Relaxed structures from a DFT study of interstitial O near the interface of amorphous HfO2 on amorphous InGaZn4O7

They can include metastable forms and reference structures, such as a clean host or a free molecule. Learned potentials proposed many of the starting structures, and made any amorphous part.

A periodic cell (Ga11Hf40In11O158Zn44, charge -1, net moment 1 μB), relaxed in r2SCAN:
264
Lattice="11 0 0 0 11 0 0 0 26.5684" pbc="T T T"
O 4.379 8.612 0.135
O 10.946 7.1 0.561
O 2.944 6.461 0.658
In 1.446 2.505 0.837
O 6.768 8.955 0.908
O 9.705 9.475 0.896
Zn 7.342 7.097 1.119
Zn 0.135 10.774 1.057
O 6.179 5.536 1.314
Zn 5.91 1.779 1.407
O 1.856 9.952 1.439
O 1.273 4.466 1.462
Zn 2.854 8.35 1.456
O 5.17 10.968 1.518
In 7.98 10.498 1.592
O 10.845 1.553 2.039
Zn 4.428 5.999 1.96
Zn 3.317 0.049 2.121
Zn 10.165 7.901 2.187
O 7.793 1.417 2.353
O 2.623 1.849 2.452
Zn 5.526 9.124 2.501
O 5.41 3.227 2.56
O 8.911 4.098 2.682
Zn 6.936 4.354 2.688
Ga 9.294 2.333 2.828
O 8.43 7.217 2.791
O 4.234 7.777 2.866
Zn 1.476 5.154 3.207
O 3.457 5.391 3.591
O 7.049 9.921 3.573
Zn 0.987 1.83 3.711
In 3.746 3.19 3.719
O 0.115 6.472 3.668
O 10.269 9.148 3.908
O 3.992 10.55 3.967
In 9.062 5.662 4.145
Zn 5.784 0.233 4.34
O 1.729 3.509 4.426
Zn 8.213 8.641 4.422
O 2.193 8.331 4.537
O 9.978 1.867 4.557
O 7.092 4.877 4.604
Ga 3.615 7.01 4.604
Zn 10.174 10.924 4.71
Ga 0.412 7.931 4.769
O 5.035 2.047 5.01
O 1.296 0.285 5.056
Ga 2.751 10.006 5.141
Zn 6.386 3.344 5.453
O 8.302 7.173 5.669
O 5.062 7.362 5.687
Zn 1.065 4.663 5.903
O 10.064 4.912 5.9
Zn 6.545 6.128 6.095
O 8.948 10.393 6.11
O 2.416 6.072 6.227
Zn 9.59 3.006 6.267
O 6.003 10.814 6.321
Ga 1.253 1.326 6.621
O 0.12 7.912 6.577
O 7.732 2.374 6.683
Zn 5.363 8.968 6.721
Zn 4.731 1.31 6.775
Ga 7.681 0.462 6.89
O 0.531 2.965 6.942
O 5.405 4.49 6.862
O 3.272 9.467 6.861
In 9.49 6.557 7.332
O 2.918 1.138 7.364
Zn 10.229 9.555 7.361
Zn 3.764 5.28 7.456
Zn 2.035 7.628 7.537
O 0.344 0.152 7.724
O 7.667 5.498 7.967
O 6.363 8.285 8.299
In 6.628 3.627 8.418
Ga 2.617 10.434 8.448
O 5.256 2.019 8.527
O 7.614 0.138 8.676
Zn 0.729 3.946 8.689
O 9.434 8.382 8.74
O 2.703 4.169 8.814
O 10.701 5.565 8.755
O 3.55 6.876 8.809
O 9.562 2.12 8.915
O 1.575 8.949 8.921
Zn 3.272 2.323 9.19
Ga 0.172 1.046 9.393
Zn 4.641 8.366 9.398
O 4.246 10.252 9.532
Zn 5.804 0.493 9.571
In 6.723 6.451 9.566
O 2.066 0.692 9.78
In 7.727 9.316 9.783
O 5.335 4.925 10.013
O 0.468 2.716 10.134
Zn 8.317 1.46 10.307
In 10.981 8.951 10.29
In 3.298 5.499 10.418
O 10.238 10.876 10.431
O 7.29 3.178 10.464
Ga 10.264 5.908 10.482
O 6.092 8.029 10.817
O 8.41 6.148 10.865
O 7.019 0.057 11.088
O 3.977 2.18 11.056
O 0.513 7.11 11.109
Zn 5.524 3.381 11.349
In 3.364 0.043 11.456
O 8.94 8.88 11.49
Zn 8.361 4.303 11.662
O 10.353 4.592 11.793
Zn 10.805 2.685 11.933
O 1.665 9.828 11.945
O 2.259 4.664 12.095
O 3.744 6.925 12.057
Zn 2.11 7.976 12.082
Zn 9.332 10.689 12.175
O 9.108 1.694 12.265
Zn 2.688 2.715 12.452
Zn 8.27 7.404 12.523
Ga 5.187 8.019 12.499
O 4.747 9.805 12.507
Zn 6.388 10.844 12.909
Zn 0.548 5.584 13.049
O 5.132 4.079 13.142
O 1.002 1.837 13.226
O 6.499 7.09 13.435
O 3.749 0.997 13.454
O 8.159 4.175 13.604
Zn 3.501 5.216 13.567
Zn 1.032 10.858 13.553
O 1.383 7.291 13.731
O 6.541 1.669 13.755
Ga 8.265 2.332 13.826
O 10.19 10.069 13.828
O 9.54 6.736 13.861
Zn 6.44 5.122 14.056
Zn 10.707 8.22 14.298
O 7.157 9.659 14.287
O 2.979 3.282 14.43
Zn 4.056 10.394 14.621
Hf 4.827 2.317 14.665
O 10.979 4.408 14.679
O 4.472 8.418 14.742
O 2.073 10.042 15.022
O 9.271 1.561 15.15
Hf 1.156 2.862 15.115
Hf 9.276 5.353 15.348
O 3.135 5.95 15.352
Hf 2.536 7.885 15.374
Hf 8.752 10.401 15.36
Hf 6.505 7.941 15.508
O 7.272 5.989 15.641
O 4.792 0.807 16.046
O 5.214 3.905 15.953
O 0.615 7.931 16.111
O 8.467 8.415 16.106
O 0.768 1.346 16.28
O 8.251 3.833 16.251
O 7.58 0.485 16.607
O 10.287 10.057 16.577
O 1.982 3.58 16.872
Hf 3.527 4.874 17.046
O 5.3 6.578 16.995
O 5.88 9.14 17.023
Hf 1.308 10.432 17.004
O 9.798 6.085 17.148
Hf 8.812 2.115 17.206
O 2.868 8.835 17.195
Hf 6.648 4.723 17.387
Hf 10.103 8.095 17.44
Hf 5.859 0.124 17.692
O 10.287 3.548 18.061
Hf 4.454 7.982 18.182
O 2.115 0.694 18.299
O 7.273 2.844 18.302
O 10.125 1.035 18.369
Hf 0.985 2.321 18.408
O 2.996 6.289 18.382
O 4.907 4.269 18.469
O 0.356 9.407 18.633
O 7.676 5.84 18.758
O 8.765 8.672 18.93
O 4.709 9.92 18.961
O 7.436 0.253 19.08
O 5.1 1.52 19.227
Hf 9.576 5.136 19.188
O 0.287 6.852 19.343
O 2.269 3.78 19.355
Hf 9.319 10.626 19.605
O 5.609 7.445 19.825
Hf 4.166 3.239 20.066
Hf 1.824 5.659 20.129
Hf 7.184 1.996 20.332
Hf 7.646 7.691 20.292
O 8.646 3.636 20.362
Hf 1.04 8.757 20.393
O 0.606 1.983 20.475
O 2.383 10.284 20.636
Hf 4.332 10.977 20.572
O 2.703 7.571 20.71
O 10.921 4.689 20.75
O 8.946 1.126 20.89
O 8.958 6.404 20.947
O 5.879 3.434 21.106
O 10.848 10.327 21.06
O 3.329 1.677 21.194
O 3.593 5.037 21.216
O 8.322 9.511 21.311
O 6.129 0.53 21.461
Hf 10.027 2.74 21.533
Hf 4.672 7.347 21.672
Hf 1.559 0.743 21.819
O 4.707 9.428 21.88
O 10.938 7.956 22.068
O 6.696 7.961 22.162
O 1.39 5.9 22.336
Hf 10.19 5.889 22.486
O 7.81 2.523 22.681
O 5.734 5.875 22.671
Hf 6.586 10.022 22.705
O 10.82 1.149 22.939
O 1.715 3.214 22.924
Hf 9.891 9.854 22.875
Hf 6.515 4.052 22.984
O 1.543 9.709 23.043
Hf 2.935 4.641 23.144
O 10.287 3.922 23.195
O 3.578 7.305 23.385
O 8.267 5.471 23.454
Hf 1.546 7.69 23.452
O 4.606 3.456 23.631
O 8.272 10.866 23.575
O 2.341 0.966 23.791
O 8.842 8.237 23.785
Hf 7.095 7.065 24.101
O 5.71 0.58 24.252
Hf 0.515 2.457 24.477
O 10.962 6.713 24.488
O 6.061 8.884 24.509
Hf 7.74 1.496 24.648
O 10.727 9.7 24.795
Hf 4.038 1.859 24.854
Zn 9.12 4.127 24.897
O 2.46 5.66 24.852
O 7.163 3.566 24.988
Hf 1.807 10.414 25.025
O 9.527 2.086 25.107
O 5.588 6.107 25.271
O 2.117 8.39 25.288
Hf 3.901 7.152 25.48
O 2.373 2.91 25.567
O 10.967 4.103 25.729
Hf 9.842 8.083 25.654
O 3.644 0.011 25.776
O 8.179 6.989 25.919
O 0.794 0.884 26.062
Hf 5.551 10.177 26.062
O 7.27 0.4 26.337
Zn 5.89 4.385 26.276
O 5.075 2.595 26.38
Hf 1.083 5.635 26.392

A periodic cell (Ga11Hf40In11O158Zn44), relaxed in r2SCAN:
264
Lattice="11 0 0 0 11 0 0 0 26.5684" pbc="T T T"
O 4.383 8.61 0.136
O 10.949 7.105 0.562
O 2.944 6.465 0.655
In 1.471 2.507 0.823
O 6.774 8.96 0.904
O 9.711 9.485 0.893
Zn 0.147 10.779 1.049
Zn 7.341 7.1 1.114
O 6.179 5.538 1.322
Zn 5.913 1.78 1.399
Zn 2.847 8.355 1.437
O 1.283 4.465 1.451
O 1.85 9.953 1.491
O 5.17 10.968 1.522
In 7.984 10.506 1.582
O 10.857 1.564 2.028
Zn 4.427 6.012 1.952
Zn 3.323 0.049 2.132
Zn 10.168 7.92 2.179
O 7.802 1.425 2.342
O 2.634 1.854 2.449
Zn 5.533 9.133 2.49
O 5.422 3.217 2.574
O 8.912 4.11 2.679
Zn 6.937 4.353 2.69
Ga 9.304 2.345 2.797
O 8.432 7.237 2.788
O 4.238 7.791 2.866
Zn 1.485 5.166 3.185
O 3.46 5.406 3.597
O 7.048 9.934 3.571
Zn 0.997 1.829 3.693
In 3.749 3.2 3.715
O 0.126 6.48 3.667
O 10.269 9.158 3.912
O 3.998 10.571 3.991
In 9.059 5.685 4.125
Zn 5.796 0.24 4.347
O 1.731 3.512 4.418
Zn 8.211 8.661 4.425
O 9.976 1.873 4.538
O 7.1 4.874 4.617
Ga 3.632 7.035 4.585
O 2.2 8.338 4.566
Zn 10.154 10.933 4.703
Ga 0.415 7.941 4.764
O 5.037 2.057 5.022
O 1.292 0.29 5.064
Ga 2.753 10.019 5.149
Zn 6.382 3.352 5.465
O 8.289 7.187 5.667
O 5.053 7.363 5.71
Zn 1.059 4.694 5.858
O 10.061 4.938 5.879
Zn 6.542 6.133 6.087
O 8.912 10.389 6.093
Zn 9.579 3.04 6.173
O 2.392 6.082 6.261
O 6.009 10.83 6.349
Ga 1.226 1.345 6.608
O 0.108 7.923 6.575
O 7.76 2.401 6.725
Zn 5.377 8.976 6.722
Zn 4.708 1.304 6.763
Ga 7.688 0.484 6.91
O 0.512 2.988 6.92
O 5.381 4.499 6.875
O 3.292 9.476 6.873
In 9.475 6.564 7.32
Zn 10.198 9.551 7.339
O 2.887 1.127 7.378
Zn 3.756 5.329 7.462
Zn 2.015 7.676 7.531
O 0.176 0.254 7.672
O 7.649 5.522 7.974
O 6.352 8.324 8.328
In 6.607 3.651 8.421
O 5.249 2.017 8.512
Ga 2.682 10.457 8.453
Zn 0.765 4.005 8.588
O 7.669 0.21 8.713
O 10.686 5.566 8.742
O 9.415 8.389 8.739
O 3.501 6.916 8.835
O 2.676 4.165 8.863
O 1.5 9.071 8.868
Zn 3.339 2.355 9.188
O 9.674 2.396 9.216
Ga 0.248 0.876 9.397
Zn 4.645 8.372 9.435
Zn 5.812 0.523 9.592
In 6.731 6.465 9.588
O 4.236 10.274 9.566
O 2.062 0.782 9.799
In 7.715 9.335 9.791
O 0.003 2.671 9.92
O 5.323 4.937 10.006
In 10.943 8.913 10.295
Zn 8.297 1.446 10.367
In 3.293 5.528 10.442
O 10.196 10.866 10.433
O 7.265 3.163 10.459
Ga 10.268 5.887 10.474
O 6.08 8.022 10.846
O 8.424 6.13 10.874
O 6.997 0.031 11.103
O 4.008 2.16 11.058
O 0.538 7.084 11.077
Zn 5.524 3.399 11.365
In 3.38 0.045 11.498
O 8.947 8.863 11.488
Zn 8.355 4.286 11.651
O 10.38 4.543 11.755
O 1.659 9.832 11.908
Zn 10.758 2.662 11.986
O 2.254 4.637 12.082
O 3.738 6.922 12.08
Zn 2.106 7.985 12.096
Zn 9.324 10.655 12.216
O 9.089 1.655 12.294
Zn 2.731 2.707 12.469
Zn 8.28 7.391 12.539
O 4.752 9.799 12.525
Ga 5.182 8.009 12.555
Zn 6.392 10.83 12.941
O 5.124 4.077 13.149
Zn 0.53 5.569 13.059
O 1.016 1.817 13.16
O 6.523 7.069 13.44
O 3.737 0.986 13.466
O 8.16 4.152 13.583
Zn 3.487 5.204 13.578
Zn 1.038 10.835 13.558
O 1.389 7.269 13.725
O 6.533 1.66 13.769
O 9.573 6.694 13.842
O 10.208 10.039 13.839
Ga 8.256 2.317 13.867
Zn 6.447 5.107 14.052
Zn 10.713 8.188 14.334
O 7.19 9.637 14.284
O 2.977 3.265 14.425
Zn 4.064 10.371 14.638
Hf 4.826 2.305 14.689
O 10.964 4.361 14.65
O 4.495 8.381 14.713
O 2.085 10 15
Hf 1.159 2.833 15.105
O 9.291 1.536 15.159
Hf 9.28 5.325 15.353
O 3.136 5.92 15.365
Hf 2.55 7.855 15.376
Hf 8.773 10.37 15.385
Hf 6.527 7.915 15.523
O 7.283 5.96 15.638
O 4.789 0.782 16.046
O 5.201 3.884 15.965
O 0.638 7.88 16.12
O 8.491 8.377 16.108
O 0.802 1.291 16.229
O 8.245 3.797 16.226
O 7.585 0.466 16.601
O 10.317 10.01 16.585
O 1.958 3.561 16.852
O 5.317 6.575 16.99
O 5.893 9.131 17.019
Hf 1.335 10.409 17.004
Hf 3.508 4.851 17.074
O 9.808 6.051 17.141
Hf 8.808 2.099 17.219
O 2.899 8.834 17.172
Hf 6.65 4.712 17.39
Hf 10.145 8.055 17.472
Hf 5.867 0.114 17.698
O 10.279 3.525 18.056
Hf 4.47 7.972 18.183
O 2.124 0.692 18.289
O 10.147 1.009 18.349
O 7.277 2.848 18.306
Hf 0.985 2.309 18.408
O 3 6.298 18.378
O 4.912 4.272 18.473
O 0.404 9.381 18.634
O 7.684 5.832 18.747
O 8.784 8.669 18.929
O 4.722 9.912 18.963
O 7.451 0.263 19.072
O 5.108 1.516 19.223
Hf 9.579 5.126 19.187
O 2.282 3.792 19.315
O 0.27 6.832 19.311
Hf 9.325 10.623 19.607
O 5.618 7.438 19.826
Hf 4.17 3.238 20.069
Hf 1.818 5.657 20.128
Hf 7.19 1.998 20.341
Hf 7.654 7.692 20.293
O 8.652 3.635 20.367
Hf 1.059 8.771 20.411
O 0.615 1.988 20.464
O 2.394 10.293 20.639
Hf 4.342 10.979 20.57
O 10.93 4.685 20.747
O 2.703 7.562 20.712
O 8.958 1.129 20.883
O 8.959 6.397 20.944
O 5.883 3.439 21.102
O 10.853 10.332 21.056
O 3.337 1.682 21.186
O 3.578 5.015 21.22
O 8.326 9.512 21.305
O 6.138 0.529 21.459
Hf 10.038 2.743 21.533
Hf 4.678 7.35 21.676
Hf 1.567 0.755 21.821
O 4.716 9.428 21.876
O 10.941 7.949 22.063
O 6.704 7.959 22.162
O 1.388 5.892 22.338
Hf 10.185 5.891 22.49
O 7.804 2.52 22.676
O 5.732 5.877 22.673
Hf 6.593 10.018 22.704
O 10.823 1.146 22.939
O 1.696 3.189 22.899
Hf 9.899 9.855 22.874
Hf 6.511 4.053 22.984
O 1.534 9.701 23.03
Hf 2.916 4.616 23.144
O 10.282 3.923 23.196
O 3.582 7.323 23.385
O 8.265 5.471 23.455
Hf 1.548 7.681 23.453
O 4.601 3.451 23.624
O 8.277 10.865 23.572
O 2.366 0.955 23.776
O 8.847 8.237 23.783
Hf 7.099 7.066 24.104
O 5.709 0.581 24.251
Hf 0.503 2.459 24.478
O 10.962 6.713 24.491
O 6.062 8.885 24.507
Hf 7.741 1.496 24.641
O 2.458 5.668 24.842
O 10.73 9.706 24.794
Hf 4.046 1.854 24.851
Zn 9.113 4.132 24.9
O 7.158 3.563 24.986
Hf 1.811 10.414 25.006
O 9.525 2.086 25.111
O 5.592 6.108 25.275
O 2.117 8.396 25.289
O 2.37 2.921 25.538
Hf 3.905 7.154 25.473
O 10.962 4.108 25.727
Hf 9.844 8.088 25.653
O 3.641 0.011 25.782
O 8.183 6.992 25.919
O 0.807 0.885 26.056
Hf 5.55 10.177 26.06
O 7.262 0.408 26.335
Zn 5.888 4.387 26.277
O 5.062 2.603 26.386
Hf 1.08 5.64 26.383

A periodic cell (Ga11Hf40In11O158Zn44, charge -2), relaxed in r2SCAN:
264
Lattice="11 0 0 0 11 0 0 0 26.5684" pbc="T T T"
O 4.375 8.593 0.13
O 10.942 7.071 0.565
O 2.947 6.44 0.661
In 1.449 2.472 0.847
O 6.765 8.925 0.916
O 9.708 9.441 0.888
Zn 0.141 10.749 1.042
Zn 7.357 7.069 1.134
O 6.187 5.511 1.308
Zn 5.902 1.763 1.422
O 1.863 9.93 1.446
O 1.282 4.442 1.474
Zn 2.866 8.329 1.475
O 5.169 10.947 1.512
In 7.984 10.471 1.585
O 10.839 1.536 1.953
Zn 4.434 5.959 1.97
Zn 3.319 0.025 2.146
Zn 10.153 7.849 2.196
O 7.777 1.39 2.336
O 2.612 1.817 2.478
O 5.386 3.229 2.539
Zn 5.529 9.099 2.517
O 8.912 4.045 2.714
Zn 6.941 4.327 2.693
Ga 9.303 2.274 2.837
O 8.442 7.133 2.81
O 4.241 7.743 2.863
Zn 1.484 5.09 3.242
O 3.465 5.357 3.597
O 7.073 9.877 3.571
Zn 0.955 1.797 3.723
In 3.755 3.153 3.749
O 0.115 6.383 3.741
O 10.277 9.071 3.901
O 4.028 10.509 3.975
In 9.089 5.556 4.224
Zn 5.822 0.207 4.346
Zn 8.219 8.559 4.396
O 10.046 1.743 4.474
O 1.743 3.467 4.459
O 2.201 8.307 4.522
O 7.079 4.861 4.601
Ga 3.614 6.974 4.617
Zn 10.176 10.852 4.689
Ga 0.429 7.881 4.786
O 5.09 2.029 5.008
O 1.326 0.24 5.078
Ga 2.767 9.98 5.148
Zn 6.452 3.318 5.486
O 8.334 7.128 5.679
O 5.088 7.35 5.659
Zn 1.065 4.614 5.959
O 10.055 4.847 6.049
Zn 6.56 6.113 6.095
O 8.979 10.371 6.134
O 2.425 6.065 6.208
O 6.049 10.8 6.32
Ga 1.27 1.321 6.622
O 0.15 7.919 6.595
Zn 5.39 8.953 6.697
Zn 4.772 1.283 6.774
O 7.716 2.385 6.765
Ga 7.728 0.47 6.89
O 5.407 4.492 6.863
O 3.298 9.419 6.859
Zn 9.616 3.115 7.05
O 0.703 2.993 7.072
O 2.959 1.089 7.327
Zn 3.755 5.273 7.443
In 9.533 6.571 7.363
Zn 10.293 9.592 7.392
Zn 2.063 7.637 7.534
O 0.363 0.201 7.772
O 7.7 5.474 7.972
O 6.399 8.283 8.268
In 6.572 3.64 8.445
Ga 2.645 10.427 8.435
O 5.247 2.001 8.543
O 7.644 0.158 8.68
O 10.739 5.547 8.798
O 3.595 6.897 8.767
O 9.47 8.4 8.753
O 9.757 2.343 8.892
Zn 0.766 3.912 8.92
O 2.761 4.192 8.853
O 1.586 8.957 8.925
Zn 3.301 2.314 9.166
Ga 0.244 1.213 9.442
Zn 4.671 8.389 9.375
In 6.747 6.471 9.531
O 4.279 10.259 9.532
Zn 5.835 0.5 9.607
O 2.116 0.674 9.749
In 7.753 9.33 9.767
O 5.378 4.944 10.037
Zn 8.418 1.503 10.115
In 0.009 9.072 10.316
O 10.234 0.016 10.421
O 7.291 3.153 10.449
In 3.351 5.559 10.408
O 0.899 2.723 10.471
Ga 10.258 5.984 10.491
O 6.152 8.059 10.782
O 8.402 6.184 10.863
O 7.073 0.063 11.09
O 3.965 2.2 11.079
O 0.474 7.196 11.131
Zn 5.524 3.366 11.371
In 3.365 0.076 11.475
O 8.979 8.928 11.476
Zn 8.344 4.32 11.622
O 10.333 4.634 11.775
O 3.754 7.037 11.939
O 1.635 9.868 11.932
Zn 10.674 2.704 11.955
Zn 2.349 2.823 12.041
O 2.251 4.802 12.091
Zn 2.105 8.011 12.061
Zn 9.258 10.761 12.144
O 9.036 1.744 12.259
Ga 5.213 8.052 12.43
Zn 8.279 7.45 12.501
O 4.763 9.82 12.474
Zn 6.374 10.876 12.889
Zn 0.523 5.641 13.035
O 5.128 4.103 13.147
O 0.953 1.853 13.234
O 6.493 7.131 13.411
O 3.72 0.94 13.488
Zn 1.015 10.893 13.547
O 8.145 4.213 13.582
Zn 3.455 5.123 13.617
O 6.493 1.698 13.73
O 1.38 7.338 13.72
Ga 8.207 2.37 13.823
O 10.156 10.111 13.802
O 9.535 6.772 13.854
Zn 6.429 5.165 14.022
Zn 10.702 8.27 14.27
O 7.128 9.685 14.283
O 2.932 3.287 14.378
Hf 4.745 2.32 14.611
O 10.964 4.436 14.664
Zn 4.044 10.395 14.651
O 4.445 8.44 14.76
O 2.034 10.05 15.028
O 9.23 1.587 15.132
Hf 1.133 2.869 15.076
Hf 9.259 5.375 15.327
Hf 8.729 10.426 15.334
O 3.105 5.959 15.359
Hf 2.514 7.895 15.371
Hf 6.478 7.963 15.489
O 7.25 6.009 15.619
O 5.165 3.913 15.955
O 4.771 0.843 16.056
O 0.587 7.943 16.102
O 8.441 8.434 16.089
O 8.232 3.852 16.235
O 0.739 1.366 16.276
O 7.563 0.499 16.6
O 10.258 10.075 16.559
O 1.965 3.581 16.858
Hf 3.506 4.867 17.045
O 5.287 6.591 16.989
O 5.86 9.157 17.012
Hf 1.277 10.444 16.993
O 9.773 6.099 17.138
Hf 8.795 2.129 17.189
O 2.838 8.842 17.203
Hf 6.62 4.731 17.361
Hf 10.064 8.113 17.411
Hf 5.841 0.142 17.676
O 10.268 3.56 18.05
Hf 4.437 7.991 18.171
O 2.095 0.7 18.288
O 7.256 2.85 18.287
O 10.104 1.046 18.36
Hf 0.972 2.33 18.383
O 2.988 6.294 18.387
O 4.895 4.28 18.474
O 0.312 9.419 18.625
O 7.655 5.837 18.75
O 8.736 8.672 18.918
O 4.699 9.927 18.954
O 7.425 0.256 19.072
O 5.091 1.523 19.226
Hf 9.554 5.138 19.178
O 2.26 3.782 19.341
O 0.287 6.86 19.352
Hf 9.307 10.626 19.59
O 5.59 7.45 19.818
Hf 4.157 3.241 20.059
Hf 1.816 5.66 20.123
Hf 7.173 1.993 20.319
Hf 7.629 7.687 20.283
O 8.633 3.631 20.352
Hf 1.02 8.749 20.376
O 0.596 1.985 20.466
O 2.371 10.279 20.612
Hf 4.322 10.973 20.566
O 10.906 4.687 20.739
O 2.685 7.571 20.72
O 8.935 1.12 20.883
O 8.945 6.401 20.938
O 5.869 3.426 21.105
O 10.836 10.321 21.053
O 3.316 1.673 21.182
O 3.588 5.039 21.208
O 8.312 9.503 21.302
O 6.121 0.522 21.453
Hf 10.017 2.733 21.524
Hf 4.661 7.342 21.666
Hf 1.549 0.734 21.8
O 4.69 9.423 21.881
O 10.924 7.95 22.06
O 6.683 7.957 22.157
O 1.379 5.89 22.331
Hf 10.181 5.88 22.476
O 7.804 2.515 22.675
O 5.731 5.866 22.658
Hf 6.573 10.018 22.703
O 10.821 1.144 22.929
O 1.723 3.22 22.942
Hf 9.878 9.839 22.864
Hf 6.513 4.044 22.981
O 1.552 9.694 23.021
Hf 2.942 4.649 23.142
O 10.282 3.914 23.184
O 8.26 5.462 23.445
O 3.564 7.261 23.379
Hf 1.535 7.681 23.439
O 4.605 3.45 23.633
O 8.267 10.859 23.563
O 2.349 0.955 23.767
O 8.828 8.228 23.783
Hf 7.087 7.056 24.098
O 5.71 0.564 24.239
Hf 0.521 2.438 24.476
O 10.956 6.701 24.477
O 6.052 8.87 24.504
Hf 7.736 1.482 24.648
Hf 4.04 1.845 24.847
O 10.732 9.668 24.772
Zn 9.125 4.112 24.887
O 2.456 5.63 24.866
O 7.169 3.557 24.983
Hf 1.816 10.399 24.999
O 9.526 2.071 25.094
O 5.582 6.088 25.262
O 2.12 8.374 25.273
Hf 3.891 7.13 25.483
O 2.378 2.876 25.584
O 10.971 4.085 25.723
Hf 9.841 8.062 25.65
O 3.647 10.992 25.758
O 8.175 6.973 25.915
O 0.797 0.851 26.026
Hf 5.549 10.156 26.066
O 7.282 0.357 26.317
Zn 5.897 4.365 26.277
O 5.097 2.563 26.366
Hf 1.087 5.605 26.411
